Relaxed structures: F-43m ZnS(110) on R-3c Ga2O3(01-12)

4 cells of ZnS(110) on 3 of Ga2O3(01-12), with [001] along [01-1-1]; the film is strained by −0.9% and −1.5% in the plane and +1.0% along its normal. The learned potential PET-MAD placed the film on the substrate, for up to three pairs of terminations. DFT then relaxed up to 6 Å on each side of the interface, with the rest of the substrate held and the rest of the film rigid, and the same atoms of each slab alone.

The strained slab of F-43m ZnS(110) alone (40 S and 40 Zn atoms), relaxed in r2SCAN+rVV10:
80
Lattice="0 5.3197 0 -14.9564 0 0 0 0 30.72" pbc="T T F"
S -12.603 4.249 6.595
S -8.864 4.249 6.595
S -5.125 4.249 6.596
S -1.385 4.25 6.595
Zn -14.473 0.005 7.174
Zn -10.735 0.004 7.173
Zn -6.996 0.004 7.174
Zn -3.256 0.004 7.173
Zn -12.598 3.054 8.565
Zn -8.859 3.053 8.565
Zn -5.121 3.053 8.565
Zn -1.382 3.054 8.565
S -14.47 1.692 8.681
S -10.73 1.691 8.681
S -6.991 1.691 8.681
S -3.252 1.691 8.681
S -12.599 4.329 10.548
S -8.86 4.329 10.548
S -5.121 4.329 10.548
S -1.381 4.33 10.548
Zn -14.468 0.371 10.596
Zn -10.729 0.37 10.596
Zn -6.99 0.37 10.596
Zn -3.251 0.37 10.596
S -14.467 1.69 12.485
S -10.728 1.69 12.485
S -6.989 1.69 12.485
S -3.25 1.69 12.485
Zn -12.598 3.045 12.485
Zn -8.859 3.045 12.485
Zn -5.12 3.045 12.485
Zn -1.381 3.045 12.485
Zn -14.468 0.385 14.403
Zn -10.728 0.385 14.403
Zn -6.989 0.385 14.403
Zn -3.25 0.385 14.403
S -12.598 4.35 14.403
S -8.859 4.35 14.403
S -5.12 4.35 14.403
S -1.381 4.35 14.403
S -14.467 1.69 16.32
S -10.728 1.69 16.32
S -6.989 1.69 16.32
S -3.25 1.69 16.32
Zn -12.598 3.045 16.32
Zn -8.859 3.045 16.32
Zn -5.12 3.045 16.32
Zn -1.381 3.045 16.32
Zn -14.468 0.385 18.238
Zn -10.728 0.385 18.238
Zn -6.989 0.385 18.238
Zn -3.25 0.385 18.238
S -12.598 4.35 18.238
S -8.859 4.35 18.238
S -5.12 4.35 18.238
S -1.381 4.35 18.238
Zn -12.597 3.031 20.124
Zn -8.858 3.031 20.124
Zn -5.119 3.031 20.124
Zn -1.38 3.031 20.124
S -14.466 1.669 20.178
S -10.727 1.669 20.178
S -6.988 1.669 20.178
S -3.249 1.669 20.178
S -12.598 4.351 22.041
S -8.859 4.351 22.041
S -5.119 4.351 22.041
S -1.38 4.351 22.041
Zn -14.467 0.393 22.157
Zn -10.728 0.393 22.157
Zn -6.989 0.393 22.157
Zn -3.249 0.393 22.157
Zn -12.602 2.662 23.544
Zn -8.863 2.662 23.544
Zn -5.124 2.662 23.544
Zn -1.385 2.662 23.544
S -14.47 1.589 24.125
S -10.731 1.589 24.125
S -6.992 1.589 24.125
S -3.253 1.589 24.125
